Trigonal Mo6N from first principles

Mo6N was derived from Ti6N (P-31m; itself a constructed crystal) by replacing Ti by Mo.

How was it computed?
The geometry is from r2SCAN (our DFT code, 500 eV cutoff) under symmetry constraints. Values from the hybrid HSE06 (our DFT code), PBEsol (our DFT code) and the machine-learned potential PET-MAD-S 1.6 follow a separate relaxation.

Computing times, on virtual CPUs of a shared AMD EPYC server
Method | k-points | One run
r2SCAN (our DFT code) | 8×8×8 | 32 s on 1 CPU
PBEsol (our DFT code) | 8×8×8 | 25 s on 1 CPU
SCAN (VASP) | 8×8×8 | not given
r2SCAN-L (VASP) | 8×8×8 | not given
HSE06 (our DFT code) | 7×7×7 | 41 s on 4 CPUs
HSE12s (our DFT code) | 7×7×7 | 41 s on 4 CPUs
PET-MAD-S 1.6 | n/a | under 1 s on 1 CPU
PBEsol+DMFT (w2dynamics) | 10×10×10 | not given
One run is the wall time to compute the 7-atom cell from scratch, at fixed geometry with those k-points, plus any analysis of its bands, orbitals and charges, which differs between methods. DMFT's k-points and times are for primitive cells, which can have fewer atoms, and one run covers its bands and all the iterations of its loop.

A machine-learned potential finds that this structure, once disturbed, distorts and gains at least 66 meV per atom. HSE06 tends to make a metal's bands too wide and its moments too large, so a GGA is often nearer to measurement. The density of states is a broadened average over interpolated bands, and can be 20% or more from the value at the Fermi level itself.

Where are the atoms?
data_Mo6N
_symmetry_space_group_name_H-M 'P-31m'
_symmetry_Int_Tables_number 162
_cell_length_a 4.975
_cell_length_b 4.975
_cell_length_c 4.673
_cell_angle_alpha 90
_cell_angle_beta 90
_cell_angle_gamma 120
loop_
_atom_site_label
_atom_site_fract_x
_atom_site_fract_y
_atom_site_fract_z
N1 0 0 0
Mo1 0 0.3484 0.2482

What is known of its stability?
At 0 K, PBEsol finds no imaginary vibration at the zone centre, though PET-MAD-S 1.6 finds it unstable against strain. In r2SCAN it is unstable against its elements.

What does the calculation predict?
Property | Method and value
Formation energy (eV/atom) | r2SCAN gives 0.068, HSE06 gives 0.143, PBEsol gives −0.009, PET-MAD-S 1.6 gives 0.082
Volume per atom (Å³) | r2SCAN gives 14.31, HSE06 gives 14.07, PBEsol gives 14.04, PET-MAD-S 1.6 gives 14.45
Bulk modulus (GPa) | PBEsol gives 281
Density of states at E_F (states/eV per atom) | r2SCAN gives 0.82, HSE06 gives 0.61, PBEsol gives 0.87
Shear modulus (GPa) | PBEsol gives 71
Debye temperature from elasticity (K) | PBEsol gives 371

It has no band gap in r2SCAN, and the states at the Fermi level are mainly Mo d. It has none in HSE06 or HSE12s either. Dynamical mean-field theory (PBEsol+DMFT in w2dynamics; U = 3.7 eV and J = 0.53 eV on Mo d; a static U of 6 eV on N p) describes the paramagnet at 600 K. Such results depend on U and J, and some true Mott insulators stay metals. The paramagnet is a Fermi liquid. It has a mass enhancement of 1.1 and no large unscreened d moment.